Relaxed point defects in Mg5ZnN4 (Pmmn)

Each is one defect in a periodic cell, named by the atoms that it adds and removes. Nearby atoms may have rearranged, and its site needn't be the most stable one. Unless it was free, the lattice is the bulk crystal's, which may come from another functional.

One interstitial C atom (CMg40N32Zn8, charge -2), loosely relaxed in r2SCAN:
81
Lattice="0 0 10.2688 -6.7042 -7.0534 5.1344 6.7042 -7.0534 5.1344" pbc="T T T"
Mg -0.899 -1.464 1.179
Mg 1.459 -2.232 1.695
N -0.014 -1.933 3.051
Mg -0.095 -3.907 3.718
Mg 3.313 -3.907 3.814
Mg -3.429 -3.781 3.838
Zn 1.643 -1.82 4.357
N -1.745 -3.579 5.141
N -1.641 -7.093 5.171
N 1.606 -7.053 5.191
N 1.665 -3.631 5.158
N -5.572 -7.462 6.216
Zn 5.138 -5.435 6.248
Mg 1.601 -5.291 6.332
Mg -0.014 -0.332 6.268
Mg -0.044 -7.509 6.407
Mg -3.411 -7.38 6.379
Mg 3.236 -7.329 6.432
Zn -1.699 -5.306 6.362
Mg -0.074 -3.242 6.456
N 3.345 -5.331 7.417
N -3.415 -5.277 7.475
N -0.024 -5.134 7.55
N -3.406 -8.979 7.894
N -0.003 -8.866 7.909
N 3.427 -8.768 7.923
N -0.025 -1.731 7.86
Mg -6.269 -6.855 8.155
Mg 3.366 -3.843 8.927
Mg 0.055 -10.983 9.011
Mg -3.338 -6.683 8.978
Mg 3.373 -6.673 8.99
Mg -0.02 -6.57 8.99
Mg -3.383 -3.861 8.99
Mg -1.674 -8.855 9.079
Zn 1.632 -8.737 9.12
Mg 0.115 -3.648 9.187
Mg 5.034 -8.797 9.281
N -1.679 -10.61 10.182
N -1.663 -7.055 10.184
N -4.954 -7.035 10.241
N 1.634 -6.956 10.229
N 1.652 -10.464 10.274
N 4.899 -7.113 10.345
N 1.879 -3.446 10.335
N -1.703 -3.298 10.279
Mg 1.552 -12.354 11.334
Zn 5.038 -5.416 11.396
Mg -4.985 -5.325 11.408
Mg 1.619 -5.187 11.411
Mg -3.266 -10.386 11.501
Mg 3.229 -7.4 11.548
Zn -1.533 -5.019 11.46
Mg 3.293 -10.274 11.557
Mg -0.082 -10.179 11.612
Mg -3.192 -7.414 11.554
Mg -0.032 -7.323 11.555
N -0.041 -12.043 12.549
N -3.289 -5.185 12.544
N 0.013 -5.454 12.624
N 3.329 -5.319 12.579
N -3.226 -8.962 12.925
N 3.236 -8.838 13.033
N -0.019 -8.702 13.083
Zn -4.899 -8.56 13.92
Mg 4.944 -8.786 14.033
Mg 0.013 -6.768 14.135
Mg 3.198 -6.711 14.113
Mg 0.029 -11.03 14.19
Zn 1.609 -8.861 14.246
Mg -1.673 -8.828 14.245
Mg -3.198 -6.46 14.173
C -4.99 -6.937 15.176
N 4.844 -7.131 15.325
N -1.586 -10.598 15.351
N 1.689 -10.603 15.428
Mg -3.035 -10.379 16.671
Mg 0.012 -10.321 16.708
Mg 3.321 -10.194 16.684
N 0.002 -12.325 17.656
Mg -0.108 -13.748 19.241

One interstitial C atom (CMg40N32Zn8, charge -1, atomic moments summing to 0.6 μB), loosely relaxed in r2SCAN:
81
Lattice="0 0 10.2688 -6.7042 -7.0534 5.1344 6.7042 -7.0534 5.1344" pbc="T T T"
Mg -1.053 -1.572 1.238
Mg 1.433 -2.192 1.653
N -0.016 -1.905 3.023
Mg -0.08 -3.895 3.706
Mg 3.306 -3.91 3.823
Mg -3.409 -3.804 3.828
Zn 1.656 -1.81 4.339
N -1.727 -3.574 5.134
N -1.628 -7.098 5.168
N 1.61 -7.045 5.184
N 1.668 -3.607 5.159
N -5.55 -7.405 6.132
Zn 5.123 -5.431 6.257
Mg 1.611 -5.276 6.325
Mg -0.021 -0.336 6.274
Mg -0.023 -7.503 6.406
Mg -3.292 -7.341 6.437
Mg 3.221 -7.32 6.432
Zn -1.664 -5.281 6.352
Mg -0.057 -3.232 6.456
N 3.351 -5.316 7.419
N -3.384 -5.291 7.469
N -0.011 -5.132 7.55
N -3.435 -8.943 7.876
N -0.005 -8.867 7.912
N 3.452 -8.777 7.9
N -0.043 -1.725 7.865
Mg -6.311 -6.846 8.226
Mg 3.36 -3.845 8.939
Mg 0.031 -10.943 8.993
Mg -3.342 -6.651 9.007
Mg 3.381 -6.66 8.994
Mg -0.015 -6.578 8.987
Mg -3.399 -3.856 8.974
Mg -1.689 -8.837 9.077
Zn 1.644 -8.743 9.117
Mg 0.09 -3.674 9.195
Mg 5.036 -8.796 9.288
N -1.683 -10.599 10.183
N -4.975 -7.028 10.233
N -1.665 -7.047 10.186
N 1.641 -6.964 10.226
N 1.658 -10.507 10.257
N 4.913 -7.1 10.339
N 1.86 -3.431 10.328
N -1.732 -3.31 10.282
Mg 1.607 -12.339 11.376
Zn 5.042 -5.413 11.425
Mg -5.003 -5.334 11.415
Mg 1.613 -5.182 11.412
Mg -3.26 -10.356 11.511
Mg 3.313 -10.252 11.537
Mg 3.233 -7.388 11.549
Zn -1.543 -5.028 11.456
Mg -0.071 -10.19 11.604
Mg -3.195 -7.391 11.554
Mg -0.034 -7.33 11.554
N -0.027 -12.068 12.537
N -3.299 -5.209 12.538
N 0.006 -5.452 12.62
N 3.327 -5.312 12.58
N -3.226 -8.92 12.949
N 3.234 -8.839 13.028
N -0.018 -8.719 13.077
Zn -4.934 -8.609 13.87
Mg 4.932 -8.797 14.042
Mg 0.021 -6.765 14.129
Mg 3.207 -6.712 14.114
Mg -3.159 -6.498 14.143
Mg 0.016 -11.034 14.179
Zn 1.606 -8.863 14.239
Mg -1.655 -8.841 14.254
C -4.922 -7.007 15.204
N 4.856 -7.145 15.346
N -1.594 -10.611 15.359
N 1.67 -10.617 15.421
Mg -3.053 -10.374 16.673
Mg 0.005 -10.316 16.7
Mg 3.277 -10.218 16.677
N 0.009 -12.347 17.706
Mg -0.12 -13.796 19.257

One interstitial C atom (CMg40N32Zn8, charge +1, atomic moments summing to 0.5 μB), loosely relaxed in r2SCAN:
81
Lattice="0 0 10.2688 -6.7042 -7.0534 5.1344 6.7042 -7.0534 5.1344" pbc="T T T"
Mg -0.092 -0.264 1.356
N -0.05 -1.751 2.809
Mg 0.057 -3.892 3.806
Mg 3.31 -3.887 3.804
Mg -1.751 -1.847 3.97
Zn 1.641 -1.755 3.978
N -1.726 -3.697 5.006
N -5.134 -7.018 5.111
N 1.662 -3.565 5.109
N -1.394 -7.06 5.189
N 1.819 -7.097 5.188
Mg 1.73 -5.305 6.268
Zn -1.571 -5.269 6.436
Mg 0.03 -3.181 6.395
Mg -0.075 -0.36 6.392
Mg 0.182 -7.451 6.476
Mg -2.982 -7.364 6.506
Mg 3.434 -7.402 6.475
N -3.303 -5.388 7.499
N 3.375 -5.369 7.458
N 0.097 -5.276 7.498
N -3.38 -8.816 7.938
N -0.012 -1.739 7.916
N -0.056 -8.83 7.983
N 3.259 -8.834 7.976
Mg 2.958 -10.91 8.896
Mg -3.355 -3.92 8.948
Mg 3.377 -3.901 8.934
Zn 1.717 -1.841 8.924
Mg -0.065 -10.906 8.991
Mg -0.064 -6.685 9.018
Mg 3.262 -6.728 9.008
Mg 0.045 -3.884 8.984
Mg -3.455 -6.751 9.075
Mg -1.675 -1.794 9.097
Mg -1.727 -8.815 9.158
Zn 1.577 -8.753 9.194
N -1.715 -10.59 10.239
N -1.666 -3.502 10.208
N 1.577 -10.54 10.348
N -5.098 -7.072 10.326
N -1.74 -7.089 10.299
N 4.954 -7.121 10.275
N 1.592 -7.017 10.323
N 1.632 -3.515 10.305
Zn -1.695 -5.266 11.235
Zn -1.694 -12.312 11.423
Zn 4.967 -5.289 11.427
Mg 1.708 -12.265 11.528
Mg -3.349 -10.216 11.477
Mg 3.409 -10.203 11.482
Mg 1.567 -5.285 11.459
Mg -0.071 -3.049 11.494
Mg -0.074 -10.203 11.573
Mg -0.111 -7.414 11.608
Mg 3.284 -7.385 11.59
Mg -3.414 -7.344 11.82
N -3.327 -5.144 12.447
N -0.009 -12.374 12.606
N 3.28 -5.334 12.6
N -0.156 -5.433 12.704
N 3.381 -8.86 13.05
N -3.325 -9.015 13.053
N -0.004 -8.836 13.125
Mg -2.139 -5.742 14.041
Mg -0.031 -10.904 14.118
Mg -0.072 -13.763 14.153
Zn 1.742 -8.911 14.234
Mg 0.281 -6.862 14.154
Mg 3.385 -6.714 14.151
Mg -1.729 -8.754 14.281
C -4.14 -6.401 14.869
N -1.711 -10.572 15.412
N 1.654 -10.601 15.386
N 5.07 -7.091 15.386
Mg 1.64 -12.327 16.504
Mg -3.396 -10.204 16.655
Mg -0.068 -10.24 16.705
Mg 3.353 -10.225 16.67
N -0.022 -12.316 17.724
Mg -0.115 -13.769 19.163

One interstitial C atom (CMg40N32Zn8, charge +3, atomic moments summing to 0.4 μB), loosely relaxed in r2SCAN:
81
Lattice="0 0 10.2688 -6.7042 -7.0534 5.1344 6.7042 -7.0534 5.1344" pbc="T T T"
Mg -0.019 -0.399 1.329
N -0.027 -1.863 2.848
Mg -3.625 -3.888 3.72
Mg 0.252 -3.888 3.737
Mg 3.385 -3.814 3.781
N 1.77 -3.572 5.102
N 5.027 -7.045 5.162
N -1.682 -2.764 5.895
Mg -5.08 -5.355 6.229
Mg 1.725 -5.35 6.231
Zn 5.029 -5.31 6.312
Zn -1.668 -5.239 6.274
Mg -3.289 -7.387 6.409
Mg -0.06 -7.392 6.408
Mg 0.279 -3.231 6.425
Mg -0.042 -0.238 6.358
Mg 3.368 -7.451 6.468
C -1.684 -2.092 7.093
N -3.38 -5.283 7.393
N 0.033 -5.279 7.404
N 3.348 -5.332 7.429
N -0.456 -1.79 7.729
N -3.343 -8.804 7.926
N -0.017 -8.804 7.925
N 3.366 -8.923 7.98
Mg -0.045 -10.875 8.916
Mg 3.342 -3.909 8.931
Mg -3.378 -6.731 8.954
Mg 0.02 -6.732 8.954
Mg 3.346 -6.681 8.967
Mg -3.317 -3.975 8.987
Mg -0.024 -3.981 9.001
Zn -5.017 -8.781 9.09
Mg -1.679 -8.795 9.131
Zn 1.656 -8.78 9.091
Mg 5.022 -8.798 9.186
N -1.679 -10.582 10.22
N 1.578 -10.636 10.233
N -1.676 -7.062 10.243
N 5.027 -6.96 10.194
N -1.671 -3.561 10.245
N 1.644 -3.538 10.237
N 1.695 -7.051 10.262
N -5.046 -7.049 10.257
Zn -1.672 -5.36 11.433
Mg 1.685 -5.287 11.368
Mg -3.289 -10.261 11.521
Mg -0.065 -10.265 11.52
Mg -3.368 -7.418 11.543
Mg 0.02 -7.417 11.547
Mg 3.4 -7.297 11.5
Mg 3.068 -10.293 11.55
Mg -0.05 -3.236 11.554
N -3.371 -5.305 12.533
N 0.026 -5.298 12.535
N 0.006 -12.382 12.562
N 3.354 -5.282 12.556
N 3.79 -8.864 12.874
N -3.421 -8.858 13.062
N 0.06 -8.862 13.057
Mg 0.001 -13.735 14.097
Mg 0.012 -10.961 14.064
Mg -3.339 -6.642 14.104
Mg -0.026 -6.63 14.109
Mg -1.676 -8.821 14.203
Mg 3.378 -6.576 14.156
Zn -4.847 -8.822 14.48
Zn 1.499 -8.816 14.46
Mg 5.028 -8.802 14.55
N -1.673 -10.548 15.343
N 1.718 -10.587 15.361
N -5.067 -7.08 15.38
N -1.679 -7.077 15.357
N 1.711 -7.077 15.378
Zn -1.673 -12.28 16.489
Mg 1.677 -12.34 16.493
Mg 3.413 -10.285 16.679
Mg -3.315 -10.206 16.655
Mg -0.024 -10.208 16.654
N 0.01 -12.335 17.685
Mg -0.029 -13.639 19.281

One interstitial Cl atom (ClMg40N32Zn8, charge -1), relaxed in r2SCAN:
81
Lattice="0 0 10.2688 -6.7042 -7.0534 5.1344 6.7042 -7.0534 5.1344" pbc="T T T"
Mg 0.096 -0.342 1.391
N -0.031 -1.807 2.844
Mg 0.057 -3.895 3.82
Mg 3.306 -3.844 3.78
Mg -1.74 -1.869 3.932
Mg -3.688 -3.898 3.975
Zn 1.653 -1.776 3.998
N 1.762 -3.619 5.105
N -1.491 -3.511 5.142
N 1.7 -7.043 5.181
N 5.16 -6.953 5.239
N -4.92 -7.216 5.263
Mg 1.756 -5.353 6.285
Zn -1.745 -5.147 6.294
Mg 3.439 -7.408 6.445
Mg -0.046 -7.309 6.428
Mg -4.913 -5.329 6.403
Mg 0.248 -3.315 6.367
Mg -3.208 -7.422 6.518
Mg -0.014 -0.289 6.622
Mg -2.02 -2.187 6.681
N 0.031 -5.291 7.416
N -3.269 -5.457 7.549
N 3.38 -5.324 7.501
N -0.154 -1.978 7.83
N -0.168 -8.832 7.859
N 3.29 -8.842 7.918
N -3.387 -8.891 7.967
Mg -0.294 -10.869 8.736
Zn 1.537 -8.602 8.773
Mg -3.33 -3.767 8.826
Mg -0.038 -3.845 8.929
Mg 3.259 -3.843 8.94
Mg -0.169 -6.556 9.009
Mg -3.473 -6.681 9.092
Mg 3.314 -6.689 9.06
Zn 1.597 -1.722 9.111
Mg -1.763 -8.769 9.176
Mg -1.523 -1.635 9.36
N 1.152 -11.453 9.892
N -1.746 -10.546 10.226
N 1.516 -6.901 10.175
N 1.607 -3.508 10.245
N -1.765 -7.058 10.304
N -1.682 -3.514 10.278
N 4.91 -7.278 10.416
N -5.093 -7.102 10.362
Cl 2.452 -9.498 11.03
Mg 0.053 -10.344 11.345
Mg 1.575 -5.223 11.344
Zn 4.935 -5.318 11.361
Zn -1.617 -12.339 11.545
Mg -3.299 -10.237 11.515
Mg -0.085 -7.422 11.543
Zn -1.721 -5.288 11.486
Mg -0.056 -3.158 11.55
Mg -3.405 -7.396 11.643
Mg 3.061 -7.292 11.671
N 3.26 -5.277 12.548
N -3.419 -5.303 12.608
N -0.023 -5.31 12.591
N 0.066 -12.459 12.7
N 0.013 -8.883 13.028
N -3.413 -8.874 13.07
N 3.522 -8.559 13.379
Mg 0.037 -10.909 14.013
Mg 0.044 -6.698 14.123
Mg -1.693 -8.824 14.197
Mg -3.361 -6.665 14.214
Mg 3.48 -6.637 14.176
Mg -0.075 -13.817 14.256
Zn 1.72 -8.76 14.273
N -1.732 -10.587 15.321
N 1.676 -10.592 15.359
N -1.643 -7.08 15.366
Mg 1.623 -12.326 16.514
Mg -0.06 -10.186 16.529
Mg -3.403 -10.202 16.635
Mg 3.338 -10.284 16.686
N -0.102 -12.379 17.588
Mg 0.313 -13.228 19.54

One interstitial Cl atom (ClMg40N32Zn8, charge +1), loosely relaxed in r2SCAN:
81
Lattice="0 0 10.2688 -6.7042 -7.0534 5.1344 6.7042 -7.0534 5.1344" pbc="T T T"
Mg -0.147 -0.306 1.4
N -0.033 -1.794 2.84
Mg 3.322 -3.904 3.826
Mg 0.131 -3.836 3.793
Mg -1.725 -1.833 3.994
N -1.733 -3.708 4.984
N -1.482 -7.028 5.139
N 1.667 -3.575 5.131
N 1.777 -7.12 5.201
N -5.114 -7.215 5.336
Mg 1.686 -5.326 6.276
Zn 4.992 -5.284 6.297
Mg -3.224 -7.399 6.362
Zn -1.617 -5.337 6.431
Mg 0.003 -3.203 6.409
Mg 0.084 -7.464 6.454
Mg 3.389 -7.393 6.49
Mg -0.057 -0.353 6.455
N -3.354 -5.351 7.456
N 3.342 -5.381 7.463
N 0.051 -5.293 7.494
N -3.375 -8.814 7.948
N -0.053 -8.844 7.978
N 3.269 -8.817 7.997
N 0 -1.773 7.959
Mg 3.032 -10.772 8.908
Mg -0.058 -10.938 8.999
Mg -3.429 -6.769 9.009
Mg -0.052 -6.689 9.017
Mg 3.276 -6.742 9.023
Mg -3.378 -3.934 8.96
Mg 0.049 -3.878 8.969
Mg 3.353 -3.919 8.953
Zn -5.034 -8.798 9.142
Mg -1.721 -8.834 9.149
Mg -1.69 -1.809 9.101
Zn 1.728 -1.85 9.073
Zn 1.549 -8.751 9.206
N -1.674 -3.518 10.22
N -1.716 -10.603 10.255
N 1.58 -10.573 10.349
N -5.066 -7.064 10.343
N -1.743 -7.1 10.296
N 4.972 -7.134 10.296
N 1.595 -7.038 10.336
N 1.628 -3.582 10.321
Zn -1.689 -5.282 11.192
Zn 4.953 -5.308 11.443
Mg 1.634 -12.344 11.521
Mg -3.363 -10.288 11.519
Mg 3.37 -10.296 11.524
Mg 1.571 -5.312 11.473
Mg -0.055 -3.07 11.495
Mg -0.073 -10.224 11.58
Mg -0.108 -7.439 11.597
Mg 3.297 -7.435 11.597
Mg -3.408 -7.437 11.761
N -3.291 -5.064 12.463
N -0.05 -12.379 12.637
N 3.268 -5.355 12.622
N -0.152 -5.423 12.717
N -3.358 -9.054 13.063
N 3.365 -8.896 13.06
N -0.017 -8.841 13.127
Mg -1.917 -5.562 13.968
Mg -0.068 -10.9 14.131
Mg 0.274 -6.897 14.148
Mg -0.046 -13.751 14.195
Zn 1.729 -8.93 14.242
Mg 3.364 -6.734 14.166
Cl -4.302 -6.25 14.206
Mg -1.762 -8.747 14.268
N -1.732 -10.571 15.423
N 1.641 -10.613 15.397
N 5.024 -7.116 15.413
Mg 1.648 -12.325 16.52
Mg -0.088 -10.257 16.711
Mg -3.405 -10.225 16.682
Mg 3.345 -10.179 16.652
N -0.052 -12.348 17.723
Mg -0.088 -13.806 19.252

One interstitial Cl atom (ClMg40N32Zn8, charge +3, atomic moments summing to 1.5 μB), loosely relaxed in r2SCAN:
81
Lattice="0 0 10.2688 -6.7042 -7.0534 5.1344 6.7042 -7.0534 5.1344" pbc="T T T"
Mg -0.178 -0.606 1.245
N -0.054 -2.017 2.838
Mg -3.383 -3.863 3.838
Mg 0.001 -3.946 3.831
Mg 3.34 -3.882 3.805
Mg -1.684 -1.771 4.038
Zn 1.499 -1.77 4.358
N 1.696 -7.023 5.143
N -1.681 -3.536 5.121
N 1.692 -3.548 5.158
Mg -5.011 -5.273 6.156
Zn -1.648 -5.289 6.225
Zn 5.031 -5.307 6.158
Mg -3.16 -7.552 6.345
Mg 1.699 -5.295 6.26
Mg 0.026 -7.398 6.42
Mg 3.353 -7.428 6.409
Mg -0.032 -3.203 6.439
Mg -0.077 -0.355 6.466
N 0.016 -5.302 7.434
N 3.415 -5.309 7.427
N -3.277 -5.089 7.429
Cl -5.03 -7.112 7.71
N -3.159 -8.998 7.842
N -0.042 -8.81 7.953
N 3.357 -8.813 7.958
N -0.009 -1.78 7.954
Mg 3.381 -3.895 8.946
Mg -0.007 -10.915 8.97
Mg 0.035 -6.713 8.967
Mg 3.308 -6.736 8.965
Mg -0.004 -3.889 8.959
Mg -3.398 -3.707 8.973
Zn 1.666 -8.825 9.119
Mg -3.191 -6.437 9.055
Mg -1.665 -1.761 9.116
Zn 1.686 -1.795 9.069
Mg -1.663 -8.803 9.218
N -1.678 -10.58 10.249
N 1.679 -3.579 10.227
N 1.656 -10.579 10.263
N -1.666 -7.053 10.271
N 1.67 -7.077 10.26
N 4.995 -7.066 10.264
N -1.679 -3.52 10.251
N -5.06 -7.048 10.405
Zn -1.687 -5.302 11.438
Mg 1.688 -5.345 11.357
Zn 5.035 -5.296 11.438
Mg 0.002 -3.353 11.542
Mg -3.299 -10.24 11.554
Mg -0.025 -10.185 11.557
Mg 3.361 -10.191 11.552
Mg -3.328 -7.407 11.578
Mg -0.004 -7.377 11.569
Mg 3.352 -7.391 11.559
N 0.022 -5.337 12.548
N -0.136 -12.139 12.623
N -3.347 -5.282 12.588
N 3.338 -5.31 12.554
N -3.328 -8.832 13.081
N 0.009 -8.783 13.099
N 3.355 -8.779 13.098
Mg 0.056 -10.741 14.128
Mg -3.3 -6.684 14.086
Mg 0.043 -6.726 14.091
Mg 3.338 -6.708 14.088
Mg -0.164 -13.48 14.227
Mg -1.675 -8.803 14.257
Zn 1.686 -8.751 14.272
N -4.999 -7.064 15.299
N -1.658 -10.575 15.37
N 1.682 -10.568 15.437
N -1.628 -7.051 15.367
N 5.024 -7.074 15.382
Mg 1.663 -12.316 16.596
Mg -3.344 -10.373 16.619
Mg -0.044 -10.226 16.709
Mg 3.392 -10.244 16.71
N -0.017 -12.34 17.734
Mg 0 -13.744 19.243

One interstitial Cl atom (ClMg40N32Zn8, atomic moments summing to 0.7 μB), loosely relaxed in r2SCAN:
81
Lattice="0 0 10.2688 -6.7042 -7.0534 5.1344 6.7042 -7.0534 5.1344" pbc="T T T"
Mg 0.087 -0.33 1.381
N -0.003 -1.781 2.83
Mg 0.07 -3.904 3.815
Mg 3.326 -3.85 3.777
Mg -3.466 -3.876 3.946
Mg -1.685 -1.829 3.925
Zn 1.669 -1.774 3.995
N 1.771 -3.616 5.101
N -1.518 -3.504 5.121
N -4.969 -7.157 5.225
N 1.692 -7.053 5.188
N 5.134 -6.964 5.231
Mg 1.753 -5.353 6.284
Zn -1.741 -5.159 6.295
Mg -0.054 -7.307 6.434
Mg -4.893 -5.317 6.408
Mg 0.251 -3.31 6.363
Mg -3.226 -7.42 6.518
Mg 3.421 -7.425 6.458
Mg -0.011 -0.306 6.599
Mg -2.028 -2.183 6.656
N 0.029 -5.286 7.412
N 3.375 -5.331 7.504
N -3.266 -5.467 7.551
N -0.17 -1.974 7.827
N 3.328 -8.871 7.937
N -0.129 -8.832 7.882
N -3.372 -8.895 7.965
Mg -0.24 -10.828 8.738
Zn 1.587 -8.571 8.769
Mg -3.351 -3.785 8.824
Mg -0.054 -3.844 8.925
Mg 3.248 -3.838 8.936
Mg -0.148 -6.556 9.014
Mg -3.454 -6.681 9.098
Mg 3.34 -6.672 9.071
Zn 1.581 -1.721 9.094
Mg -1.75 -8.765 9.169
Mg -1.556 -1.647 9.344
N 1.331 -11.445 9.803
N -1.7 -10.557 10.225
N 1.546 -6.936 10.191
N 1.6 -3.502 10.24
N -1.749 -7.067 10.302
N -1.693 -3.508 10.268
N 4.917 -7.269 10.412
N -5.089 -7.088 10.359
Cl 2.291 -9.653 11.106
Mg 1.568 -5.222 11.344
Zn 4.935 -5.329 11.399
Zn -1.656 -12.356 11.538
Mg -0.038 -10.347 11.466
Mg -3.296 -10.217 11.502
Zn -1.711 -5.287 11.463
Mg -0.057 -3.145 11.54
Mg -3.389 -7.384 11.639
Mg -0.086 -7.426 11.553
Mg 3.051 -7.314 11.664
N 3.253 -5.285 12.548
N -3.397 -5.302 12.594
N -0.027 -5.315 12.587
N 0.061 -12.392 12.654
N -3.424 -8.866 13.068
N -0.021 -8.86 13.068
N 3.491 -8.568 13.335
Mg 0.015 -10.899 14.049
Mg 0.019 -6.708 14.123
Mg -0.038 -13.784 14.231
Mg -1.722 -8.819 14.224
Mg -3.383 -6.652 14.202
Mg 3.436 -6.645 14.174
Zn 1.7 -8.767 14.284
N -1.736 -10.601 15.337
N 1.66 -10.593 15.369
N -1.667 -7.073 15.38
Mg 1.625 -12.324 16.535
Mg -0.07 -10.171 16.541
Mg -3.408 -10.219 16.643
Mg 3.335 -10.296 16.674
N -0.09 -12.384 17.643
Mg 0.189 -13.288 19.527

One interstitial Cl atom (ClMg40N32Zn8, charge +2, atomic moments summing to 0.8 μB), relaxed in r2SCAN:
81
Lattice="0 0 10.2688 -6.7042 -7.0534 5.1344 6.7042 -7.0534 5.1344" pbc="T T T"
Mg -0.072 -0.283 1.223
N -0.349 -1.763 2.667
Mg -3.386 -3.883 3.821
Mg 3.393 -3.871 3.824
Mg -0.038 -3.848 3.816
N -5.025 -7.016 5.106
N 1.679 -7.01 5.14
N -1.705 -3.513 5.113
N 1.677 -3.576 5.173
Mg -3.271 -7.325 6.347
Zn -1.688 -5.283 6.257
Mg 1.678 -5.287 6.308
Mg -0.019 -7.375 6.396
Mg 3.378 -7.369 6.395
Mg -0.13 -3.225 6.47
Mg -0.127 -0.269 6.489
N -3.36 -5.302 7.429
N -0.013 -5.259 7.433
N 3.373 -5.261 7.434
Cl -5 -8.807 7.748
N -3.005 -8.805 7.788
N 0.016 -8.804 7.934
N 3.323 -8.799 7.936
N -0.014 -1.755 7.923
Mg -3.383 -3.857 8.945
Mg 0.032 -10.939 8.955
Mg -3.316 -6.663 8.974
Mg 0.025 -6.634 8.969
Mg 3.321 -6.637 8.969
Mg 0.028 -3.842 8.952
Mg 3.329 -3.845 8.952
Mg -1.582 -8.796 9.25
Zn 1.666 -8.788 9.192
Mg 4.931 -8.793 9.251
N -1.647 -10.569 10.249
Zn -5.028 -8.796 10.193
N -1.693 -3.519 10.199
N 1.68 -3.526 10.234
N 1.676 -10.578 10.259
N -5.026 -6.964 10.314
N -1.652 -7.03 10.255
N 1.676 -7.016 10.261
N 5.004 -7.027 10.254
Zn -1.653 -12.34 11.404
Mg 1.675 -12.342 11.388
Zn -1.665 -5.251 11.397
Mg 1.679 -5.254 11.385
Mg 0.013 -10.218 11.548
Mg 3.341 -10.217 11.547
Mg -0.072 -3.218 11.472
Mg -3.22 -10.276 11.605
Mg 0.01 -7.371 11.561
Mg 3.345 -7.369 11.558
Mg -3.218 -7.323 11.62
N 0.019 -12.357 12.569
N -3.332 -5.281 12.572
N 3.346 -5.251 12.561
N 0.014 -5.245 12.562
N -3.337 -8.805 13.058
N 0.007 -8.805 13.059
N 3.343 -8.798 13.062
Mg -0.034 -13.719 14.113
Mg 0.034 -10.909 14.079
Mg -3.371 -6.674 14.103
Mg 0.032 -6.667 14.095
Mg 3.321 -6.683 14.09
Zn -5.027 -8.787 14.214
Mg -1.657 -8.795 14.236
Zn 1.674 -8.794 14.245
Mg 5.013 -8.799 14.238
N -1.653 -10.572 15.334
N -1.653 -7.024 15.34
N 5.012 -7.028 15.344
N 1.679 -10.588 15.403
Zn -1.681 -12.306 16.53
Mg 1.679 -12.307 16.582
Mg -3.271 -10.271 16.606
Mg -0.02 -10.218 16.651
Mg 3.377 -10.213 16.65
N -0.011 -12.338 17.707
Mg 0.019 -13.73 19.244
